Relaxed structures from a DFT study of (2,4-dimethylpentadienyl)(ethylcyclopentadienyl)ruthenium adsorbed on β-Si3N4(0001) with 6.0 F and 6.0 NH per nm²

They can include metastable forms and reference structures, such as a clean host or a free molecule. Learned potentials proposed many of the starting structures, and made any amorphous part.

A slab (C14F9H47N60RuSi45), relaxed in r2SCAN+rVV10 with the first 60 atoms held:
176
Lattice="13.1581 0 0 -6.5791 11.3953 0 0 0 32" pbc="T T F"
H 10.907 0.976 5
H 6.859 1.361 5
H 1.971 1.461 5
H 4.328 4.775 5
H 0.28 5.159 5
H 8.55 5.26 5
H -2.251 8.573 5
H 6.859 8.957 5
H 1.971 9.058 5
H 4.546 1.866 5.36
H -0.657 2.727 5.36
H 9.268 3.005 5.359
H -2.033 5.664 5.36
H 5.922 6.525 5.36
H 2.689 6.803 5.359
H 4.546 9.463 5.36
H -0.657 10.323 5.36
H -3.89 10.602 5.359
N 8.772 0 6.197
Si 10.487 0.212 6.197
Si 7.731 1.379 6.197
Si 1.52 2.207 6.197
N -0.203 2.392 6.197
N 4.609 2.426 6.197
N 8.752 2.779 6.197
N 2.193 3.798 6.197
Si 3.908 4.011 6.197
Si 1.152 5.177 6.197
Si 8.099 6.006 6.197
N -1.97 6.225 6.197
N 6.376 6.191 6.197
N 2.173 6.577 6.197
N -4.386 7.597 6.197
Si -2.672 7.809 6.197
Si 7.731 8.975 6.197
Si 1.52 9.804 6.197
N -0.203 9.989 6.197
N 4.609 10.023 6.197
N -4.406 10.375 6.197
N 4.386 0 7.649
N 10.985 1.02 7.649
N 1.97 1.372 7.649
N 6.782 1.406 7.649
Si 5.059 1.591 7.649
Si -1.152 2.42 7.649
Si 9.251 3.586 7.649
N -2.193 3.799 7.649
N 4.406 4.818 7.649
N 0.203 5.205 7.649
N 8.549 5.171 7.649
Si -1.52 5.389 7.649
Si 5.427 6.218 7.649
Si 2.672 7.384 7.649
N 4.386 7.597 7.649
N -2.173 8.617 7.649
N 1.97 8.969 7.649
N 6.782 9.003 7.649
Si 5.059 9.188 7.649
Si -1.152 10.017 7.649
Si -3.908 11.183 7.649
N 8.772 0 9.104
Si 10.488 0.201 9.092
Si 7.738 1.385 9.089
Si 1.509 2.21 9.093
N -0.219 2.387 9.103
N 4.622 2.415 9.106
N 8.754 2.794 9.102
N 2.193 3.797 9.104
Si 3.909 3.999 9.092
Si 1.16 5.183 9.092
Si 8.088 6.011 9.092
N -1.959 6.215 9.103
N 6.36 6.185 9.105
N 2.177 6.592 9.104
N -4.386 7.598 9.104
Si -2.67 7.8 9.093
Si 7.739 8.984 9.094
Si 1.509 9.807 9.093
N -0.219 9.984 9.105
N 4.622 10.012 9.106
N -4.402 10.393 9.105
N 10.949 1.028 10.536
N 1.989 1.397 10.539
N 6.792 1.373 10.532
N 4.371 4.824 10.535
N 0.213 5.172 10.535
N 8.572 5.197 10.536
N -2.208 8.624 10.538
N 1.997 8.995 10.536
N 6.796 8.972 10.54
Si 5.075 1.591 10.578
Si -1.167 2.408 10.566
Si 9.244 3.604 10.566
Si -1.503 5.387 10.567
Si 5.417 6.202 10.572
Si 2.666 7.4 10.57
Si 5.08 9.185 10.572
Si -1.163 10.003 10.573
Si -3.914 11.199 10.574
N 4.386 0.001 10.675
N -2.195 3.8 10.665
N 4.388 7.596 10.674
N -0.151 2.361 11.942
N 8.694 2.743 11.94
N 6.438 6.147 11.948
N -1.969 6.293 11.943
N 2.107 6.543 11.944
N -0.14 9.945 11.947
N 4.618 10.096 11.947
Si 10.469 0.227 11.981
Si 7.738 1.347 11.965
Si 1.534 2.219 11.982
N 4.608 2.5 11.957
Si 3.878 4.027 11.978
Si 1.145 5.15 11.981
Si 8.125 6.014 11.983
Si -2.693 7.823 11.982
Si 7.732 8.949 11.985
Si 1.546 9.81 11.982
N -4.459 10.336 11.951
N 2.187 3.798 12.132
N -4.386 7.594 12.137
N 2.197 11.39 12.131
H 4.564 1.966 12.821
H -0.618 2.592 12.81
H 9.138 3.019 12.807
H -1.942 5.77 12.809
H 5.973 6.394 12.813
H 2.555 6.82 12.808
H 4.654 9.576 12.816
H -0.613 10.156 12.819
H -3.965 10.581 12.803
F 6.784 1.331 13.238
F 4.329 4.893 13.241
F 10.921 1.069 13.259
F 2.004 1.402 13.26
F 0.188 5.132 13.257
F 8.622 5.19 13.256
F -2.227 8.654 13.259
F 6.768 8.922 13.256
F 2.046 8.995 13.258
H 4.888 0.242 13.939
H 6.021 3.245 14.446
H 3.26 0.01 14.701
C 4.318 0.157 14.861
H 0.352 10.797 14.984
H -0.411 9.222 15.209
H 8.021 1.419 15.315
C 5.825 3.196 15.506
H 3.855 4.235 15.69
C -0.257 10.203 15.67
H 2.133 0.654 15.934
C -1.58 10.872 15.916
H 8.732 2.883 15.951
C 8.061 2.052 16.205
C 4.671 3.712 16.161
Ru 4.69 1.546 16.493
C 6.697 2.613 16.473
H 0.314 10.059 16.588
C 2.604 1.091 16.802
H 9.605 0.824 17.097
C -2.099 10.903 17.244
H 1.991 1.854 17.277
C 8.649 1.27 17.372
C 4.817 3.431 17.559
C 3.403 0.325 17.706
H 7.975 0.468 17.679
C 6.061 2.754 17.745
H -1.481 10.446 18.013
H 8.817 1.914 18.237
H 4.119 3.704 18.336
H 6.463 2.426 18.691
C 3.238 0.486 19.194
H 2.858 1.481 19.429
H -4.072 11.159 19.57
H 4.175 0.333 19.732

A slab (C14F9H47N60RuSi45), relaxed in r2SCAN+rVV10 with the first 60 atoms held:
176
Lattice="13.1581 0 0 -6.5791 11.3953 0 0 0 32" pbc="T T F"
H 10.907 0.976 5
H 6.859 1.361 5
H 1.971 1.461 5
H 4.328 4.775 5
H 0.28 5.159 5
H 8.55 5.26 5
H -2.251 8.573 5
H 6.859 8.957 5
H 1.971 9.058 5
H 4.546 1.866 5.36
H -0.657 2.727 5.36
H 9.268 3.005 5.359
H -2.033 5.664 5.36
H 5.922 6.525 5.36
H 2.689 6.803 5.359
H 4.546 9.463 5.36
H -0.657 10.323 5.36
H -3.89 10.602 5.359
N 8.772 0 6.197
Si 10.487 0.212 6.197
Si 7.731 1.379 6.197
Si 1.52 2.207 6.197
N -0.203 2.392 6.197
N 4.609 2.426 6.197
N 8.752 2.779 6.197
N 2.193 3.798 6.197
Si 3.908 4.011 6.197
Si 1.152 5.177 6.197
Si 8.099 6.006 6.197
N -1.97 6.225 6.197
N 6.376 6.191 6.197
N 2.173 6.577 6.197
N -4.386 7.597 6.197
Si -2.672 7.809 6.197
Si 7.731 8.975 6.197
Si 1.52 9.804 6.197
N -0.203 9.989 6.197
N 4.609 10.023 6.197
N -4.406 10.375 6.197
N 4.386 0 7.649
N 10.985 1.02 7.649
N 1.97 1.372 7.649
N 6.782 1.406 7.649
Si 5.059 1.591 7.649
Si -1.152 2.42 7.649
Si 9.251 3.586 7.649
N -2.193 3.799 7.649
N 4.406 4.818 7.649
N 0.203 5.205 7.649
N 8.549 5.171 7.649
Si -1.52 5.389 7.649
Si 5.427 6.218 7.649
Si 2.672 7.384 7.649
N 4.386 7.597 7.649
N -2.173 8.617 7.649
N 1.97 8.969 7.649
N 6.782 9.003 7.649
Si 5.059 9.188 7.649
Si -1.152 10.017 7.649
Si -3.908 11.183 7.649
N 8.772 -0.001 9.104
Si 10.488 0.201 9.092
Si 7.738 1.384 9.091
Si 1.51 2.21 9.091
N -0.218 2.386 9.102
N 4.622 2.415 9.109
N 8.754 2.793 9.102
N 2.193 3.797 9.102
Si 3.909 3.999 9.092
Si 1.16 5.183 9.092
Si 8.088 6.01 9.092
N -1.958 6.215 9.103
N 6.36 6.186 9.104
N 2.176 6.593 9.104
N -4.386 7.597 9.104
Si -2.669 7.8 9.093
Si 7.739 8.983 9.093
Si 1.509 9.807 9.093
N -0.219 9.984 9.107
N 4.622 10.012 9.105
N -4.402 10.391 9.104
N 10.95 1.026 10.536
N 1.993 1.396 10.534
N 6.794 1.369 10.536
N 4.364 4.831 10.534
N 0.214 5.169 10.535
N 8.572 5.195 10.535
N -2.208 8.623 10.539
N 1.997 8.996 10.537
N 6.794 8.969 10.537
Si 5.077 1.592 10.582
Si -1.165 2.406 10.566
Si 9.245 3.602 10.566
Si -1.502 5.384 10.566
Si 5.415 6.204 10.57
Si 2.664 7.399 10.571
Si 5.077 9.185 10.571
Si -1.162 10.002 10.576
Si -3.914 11.197 10.572
N 4.387 0.001 10.68
N 10.964 3.797 10.663
N 4.386 7.597 10.675
N -0.146 2.362 11.938
N 8.696 2.741 11.94
N 6.437 6.149 11.944
N -1.97 6.288 11.941
N 2.104 6.543 11.946
N 4.616 10.096 11.947
N -4.462 10.331 11.945
Si 10.467 0.228 11.98
Si 7.735 1.35 11.974
Si 1.54 2.218 11.975
N 4.623 2.51 11.957
Si 3.884 4.031 11.98
Si 1.146 5.147 11.981
Si 8.124 6.011 11.982
Si -2.693 7.817 11.981
Si 7.73 8.943 11.981
Si 1.544 9.812 11.982
N -0.142 9.944 11.951
N 2.192 3.796 12.133
N 8.772 7.59 12.135
N 2.196 11.392 12.134
H -0.61 2.605 12.805
H 9.131 3.03 12.807
H -1.932 5.769 12.81
H 5.971 6.387 12.811
H 2.55 6.821 12.811
H 4.639 9.57 12.811
H -0.616 10.125 12.829
H -3.973 10.567 12.801
H 4.694 2.04 12.856
F 2.007 1.379 13.24
F 4.336 4.898 13.243
F 10.926 1.068 13.257
F 6.785 1.34 13.25
F 0.188 5.122 13.256
F 8.619 5.189 13.256
F -2.224 8.638 13.26
F 6.772 8.923 13.257
F 2.044 8.997 13.26
H 4.37 0.178 13.593
C -2.222 11.333 14.646
H -4.411 11.188 15.131
H -0.046 11.204 15.184
H 3.439 3.835 15.322
H 5.267 3.828 15.346
H 1.997 2.745 15.386
H 6.7 2.728 15.443
C -3.384 11.085 15.451
C -1.079 11.092 15.479
C 2.963 3 15.815
C 5.729 2.992 15.852
Ru 4.334 1.384 16.248
C -2.968 10.685 16.754
C -1.541 10.699 16.764
C 3.054 2.823 17.23
C 5.597 2.807 17.261
H 1.114 1.933 17.426
H 7.504 1.858 17.503
H -0.913 10.467 17.61
H -4.169 9.24 17.73
H -4.798 10.868 17.802
C 4.317 2.827 17.893
C -3.875 10.286 17.875
C 1.83 2.486 18.036
C 6.789 2.428 18.098
H 7.305 3.328 18.449
H 1.333 3.405 18.362
H 2.065 1.895 18.923
H 6.509 1.833 18.97
H 4.302 2.58 18.952
C -3.258 10.449 19.258
H 3.673 0.077 19.405
H -2.406 9.781 19.392
H -3.982 10.218 20.041

A slab (C14F9H47N60RuSi45), relaxed in r2SCAN+rVV10 with the first 60 atoms held:
176
Lattice="13.1581 0 0 -6.5791 11.3953 0 0 0 32" pbc="T T F"
H 10.907 0.976 5
H 6.859 1.361 5
H 1.971 1.461 5
H 4.328 4.775 5
H 0.28 5.159 5
H 8.55 5.26 5
H -2.251 8.573 5
H 6.859 8.957 5
H 1.971 9.058 5
H 4.546 1.866 5.36
H -0.657 2.727 5.36
H 9.268 3.005 5.359
H -2.033 5.664 5.36
H 5.922 6.525 5.36
H 2.689 6.803 5.359
H 4.546 9.463 5.36
H -0.657 10.323 5.36
H -3.89 10.602 5.359
N 8.772 0 6.197
Si 10.487 0.212 6.197
Si 7.731 1.379 6.197
Si 1.52 2.207 6.197
N -0.203 2.392 6.197
N 4.609 2.426 6.197
N 8.752 2.779 6.197
N 2.193 3.798 6.197
Si 3.908 4.011 6.197
Si 1.152 5.177 6.197
Si 8.099 6.006 6.197
N -1.97 6.225 6.197
N 6.376 6.191 6.197
N 2.173 6.577 6.197
N -4.386 7.597 6.197
Si -2.672 7.809 6.197
Si 7.731 8.975 6.197
Si 1.52 9.804 6.197
N -0.203 9.989 6.197
N 4.609 10.023 6.197
N -4.406 10.375 6.197
N 4.386 0 7.649
N 10.985 1.02 7.649
N 1.97 1.372 7.649
N 6.782 1.406 7.649
Si 5.059 1.591 7.649
Si -1.152 2.42 7.649
Si 9.251 3.586 7.649
N -2.193 3.799 7.649
N 4.406 4.818 7.649
N 0.203 5.205 7.649
N 8.549 5.171 7.649
Si -1.52 5.389 7.649
Si 5.427 6.218 7.649
Si 2.672 7.384 7.649
N 4.386 7.597 7.649
N -2.173 8.617 7.649
N 1.97 8.969 7.649
N 6.782 9.003 7.649
Si 5.059 9.188 7.649
Si -1.152 10.017 7.649
Si -3.908 11.183 7.649
N 8.771 0.001 9.105
Si 10.488 0.202 9.092
Si 7.737 1.385 9.092
Si 1.51 2.211 9.092
N -0.218 2.385 9.104
N 4.621 2.414 9.107
N 8.755 2.794 9.103
N 2.193 3.798 9.103
Si 3.909 3.999 9.091
Si 1.16 5.183 9.092
Si 8.089 6.01 9.092
N -1.958 6.215 9.103
N 6.361 6.186 9.104
N 2.175 6.593 9.104
N -4.386 7.597 9.105
Si -2.669 7.8 9.092
Si 7.739 8.982 9.092
Si 1.509 9.808 9.093
N -0.22 9.985 9.107
N 4.621 10.013 9.104
N -4.403 10.391 9.104
N 10.95 1.026 10.537
N 1.995 1.399 10.537
N 6.792 1.373 10.537
N 4.369 4.827 10.53
N 0.214 5.168 10.535
N 8.576 5.196 10.535
N -2.21 8.625 10.538
N 1.998 8.997 10.536
N 6.791 8.966 10.534
Si 5.074 1.593 10.581
Si -1.161 2.404 10.57
Si 9.247 3.602 10.567
Si -1.502 5.383 10.566
Si 5.416 6.204 10.569
Si 2.663 7.401 10.571
Si 5.075 9.184 10.57
Si -1.162 10.003 10.577
Si -3.915 11.199 10.571
N 4.385 0.002 10.682
N -2.191 3.795 10.667
N 4.385 7.596 10.674
N -0.141 2.353 11.945
N 8.695 2.744 11.941
N 6.439 6.149 11.942
N -1.972 6.288 11.94
N 2.101 6.545 11.945
N 4.611 10.096 11.945
N -4.474 10.337 11.942
Si 10.464 0.229 11.981
Si 7.731 1.353 11.976
Si 1.546 2.218 11.982
N 4.613 2.509 11.957
Si 3.882 4.036 11.978
Si 1.145 5.149 11.982
Si 8.125 6.013 11.981
Si -2.693 7.817 11.977
Si 7.724 8.944 11.979
Si 1.545 9.813 11.983
N -0.141 9.944 11.951
N 8.771 0 12.135
N 2.191 3.8 12.137
N 8.771 7.594 12.137
H 4.616 1.995 12.833
H -0.607 2.595 12.811
H 9.137 3.027 12.807
H -1.928 5.774 12.81
H 5.97 6.376 12.81
H 2.551 6.821 12.809
H 4.625 9.566 12.808
H -0.608 10.126 12.832
H -4.03 10.614 12.809
F 4.331 4.925 13.223
F 6.757 8.916 13.249
F 10.924 1.069 13.257
F 2.041 1.395 13.252
F 6.778 1.353 13.253
F 0.184 5.124 13.254
F 8.618 5.194 13.258
F -2.22 8.637 13.257
F 2.05 8.997 13.257
H -2.098 11.284 13.942
H -4.208 9.181 14.826
H -4.767 10.85 14.82
H 5.606 3.051 14.925
C -1.962 11.079 14.995
H 3.922 3.602 15.305
H 6.755 0.267 15.376
C -4.319 10.077 15.45
C 4.782 3.037 15.636
C -0.755 11.271 15.754
H 2.303 2.977 15.853
C -2.948 10.513 15.863
H 6.919 9.463 16.219
Ru 4.255 1.153 16.547
H 1.433 1.524 16.482
C 2.329 2.139 16.536
H 7.267 2.825 16.602
C -5.261 9.755 16.601
C 5.174 3.039 17.009
C -1.011 10.839 17.088
H -4.881 8.931 17.208
C -2.357 10.376 17.152
H -5.394 10.619 17.253
C 6.619 3.205 17.394
H 6.855 4.265 17.525
C 2.907 2.243 17.84
H -0.304 10.847 17.904
C 4.227 2.75 18.036
H -2.851 9.992 18.031
H 6.86 2.684 18.322
H 1.528 0.87 18.752
C 2.197 1.68 19.043
H 4.621 2.68 19.047
H 1.581 2.456 19.509
H 2.894 1.304 19.794

A slab (C14F9H47N60RuSi45), relaxed in r2SCAN+rVV10 with the first 60 atoms held:
176
Lattice="13.1581 0 0 -6.5791 11.3953 0 0 0 32" pbc="T T F"
H 10.907 0.976 5
H 6.859 1.361 5
H 1.971 1.461 5
H 4.328 4.775 5
H 0.28 5.159 5
H 8.55 5.26 5
H -2.251 8.573 5
H 6.859 8.957 5
H 1.971 9.058 5
H 4.546 1.866 5.36
H -0.657 2.727 5.36
H 9.268 3.005 5.359
H -2.033 5.664 5.36
H 5.922 6.525 5.36
H 2.689 6.803 5.359
H 4.546 9.463 5.36
H -0.657 10.323 5.36
H -3.89 10.602 5.359
N 8.772 0 6.197
Si 10.487 0.212 6.197
Si 7.731 1.379 6.197
Si 1.52 2.207 6.197
N -0.203 2.392 6.197
N 4.609 2.426 6.197
N 8.752 2.779 6.197
N 2.193 3.798 6.197
Si 3.908 4.011 6.197
Si 1.152 5.177 6.197
Si 8.099 6.006 6.197
N -1.97 6.225 6.197
N 6.376 6.191 6.197
N 2.173 6.577 6.197
N -4.386 7.597 6.197
Si -2.672 7.809 6.197
Si 7.731 8.975 6.197
Si 1.52 9.804 6.197
N -0.203 9.989 6.197
N 4.609 10.023 6.197
N -4.406 10.375 6.197
N 4.386 0 7.649
N 10.985 1.02 7.649
N 1.97 1.372 7.649
N 6.782 1.406 7.649
Si 5.059 1.591 7.649
Si -1.152 2.42 7.649
Si 9.251 3.586 7.649
N -2.193 3.799 7.649
N 4.406 4.818 7.649
N 0.203 5.205 7.649
N 8.549 5.171 7.649
Si -1.52 5.389 7.649
Si 5.427 6.218 7.649
Si 2.672 7.384 7.649
N 4.386 7.597 7.649
N -2.173 8.617 7.649
N 1.97 8.969 7.649
N 6.782 9.003 7.649
Si 5.059 9.188 7.649
Si -1.152 10.017 7.649
Si -3.908 11.183 7.649
N 8.773 0 9.103
Si 10.49 0.204 9.094
Si 7.738 1.384 9.091
Si 1.507 2.21 9.094
N -0.22 2.386 9.105
N 4.62 2.415 9.104
N 8.754 2.794 9.105
N 2.193 3.797 9.103
Si 3.909 4 9.092
Si 1.16 5.184 9.091
Si 8.09 6.011 9.092
N -1.957 6.215 9.105
N 6.362 6.185 9.102
N 2.178 6.592 9.102
N -4.385 7.598 9.104
Si -2.668 7.799 9.093
Si 7.74 8.983 9.092
Si 1.51 9.809 9.091
N -0.219 9.983 9.105
N 4.624 10.015 9.104
N -4.404 10.392 9.105
N 10.95 1.03 10.541
N 1.986 1.398 10.542
N 6.789 1.359 10.532
N 4.373 4.826 10.535
N 0.217 5.173 10.534
N 8.574 5.199 10.537
N -2.21 8.624 10.54
N 1.996 8.997 10.534
N 6.796 8.969 10.538
Si 5.075 1.586 10.569
Si -1.163 2.41 10.575
Si 9.243 3.603 10.57
Si -1.5 5.388 10.573
Si 5.415 6.206 10.566
Si 2.67 7.404 10.565
Si 5.08 9.187 10.568
Si -1.163 10.002 10.572
Si -3.918 11.2 10.574
N -2.195 3.8 10.669
N 4.389 7.599 10.663
N -2.196 11.394 10.676
N 4.616 2.5 11.944
N 8.668 2.749 11.94
N 6.434 6.159 11.941
N -1.963 6.294 11.949
N 2.122 6.547 11.938
N -0.14 9.945 11.947
N 4.611 10.093 11.943
N -4.472 10.34 11.949
Si 10.467 0.227 11.985
Si 7.722 1.347 11.976
Si 1.539 2.224 11.986
N -0.146 2.372 11.953
Si 3.888 4.028 11.981
Si 1.159 5.157 11.974
Si 8.119 6.019 11.977
Si -2.69 7.819 11.984
Si 7.728 8.946 11.983
Si 1.548 9.814 11.979
N 8.772 0.001 12.131
N 2.197 3.801 12.132
N -4.384 7.595 12.14
H 4.634 1.974 12.809
H -0.594 2.707 12.801
H 8.997 3.115 12.823
H -1.903 5.776 12.822
H 5.967 6.395 12.807
H 2.54 6.845 12.811
H 4.643 9.571 12.81
H -0.604 10.185 12.815
H -4.03 10.626 12.814
F 0.213 5.162 13.246
F 10.931 1.042 13.272
F 6.765 1.325 13.253
F 2.042 1.404 13.258
F 4.352 4.867 13.256
F 8.589 5.189 13.258
F -2.234 8.661 13.262
F 6.769 8.922 13.257
F 2.054 8.999 13.253
H 10.442 3.274 14.142
H -0.14 7.639 14.642
C -2.029 3.799 14.786
H -2.862 5.883 14.91
C -2.105 5.168 15.2
H -0.552 2.191 15.307
H 8.32 2.078 15.401
C -0.871 3.218 15.399
H 1.253 6.928 15.452
C 0.34 7.505 15.613
H 7.659 3.7 15.68
H 0.622 8.488 15.995
C -0.995 5.439 16.062
C 7.931 2.758 16.16
C -0.246 4.224 16.179
H 7.019 2.303 16.559
C -0.595 6.779 16.587
H 10.004 1.171 16.747
H 0.646 4.095 16.775
H -1.489 7.385 16.758
Ru 10.858 3.871 16.951
C 8.946 2.946 17.258
C 9.962 1.971 17.484
H 8.21 4.921 17.647
H -0.101 6.663 17.556
C 8.961 4.196 17.951
H -3.701 6.754 18.374
H 10.23 1.651 18.48
C 10.029 4.699 18.757
C -2.005 3.886 19.097
C -3.147 6.163 19.105
H -2.131 6.553 19.171
H 11.035 2.907 19.539
H -1.153 4.432 19.494
H -3.614 6.309 20.084

The free adsorbate (C14H20Ru), relaxed in r2SCAN+rVV10:
35
C14H20Ru
Ru -0.729 0.415 -0.373
C 0.636 1.698 -1.481
C 1.265 1.426 -0.226
C 2.601 0.776 -0.044
C 2.751 0.007 1.262
C 0.418 1.962 0.792
C -0.714 2.556 0.17
C -0.59 2.407 -1.243
H 1.036 1.435 -2.45
H 2.781 0.11 -0.892
H 3.376 1.55 -0.099
H 1.981 -0.762 1.346
H 2.657 0.667 2.126
H 3.729 -0.474 1.321
H 0.595 1.913 1.856
H -1.542 3.025 0.681
H -1.272 2.783 -1.988
C -1.453 -0.852 -1.96
C -0.542 -1.589 -1.141
C 0.72 -2.169 -1.721
C -0.729 -1.674 0.271
C -1.662 -0.917 1.043
C -1.456 -0.858 2.533
C -2.672 -0.124 0.417
H -1.1 -0.651 -2.969
H -2.518 -1.025 -1.91
H 1.062 -1.568 -2.565
H 0.532 -3.179 -2.099
H 1.524 -2.227 -0.985
H 0.059 -2.173 0.829
H -0.413 -1.026 2.81
H -2.067 -1.618 3.03
H -1.766 0.113 2.92
H -3.324 -0.534 -0.34
H -3.173 0.58 1.077
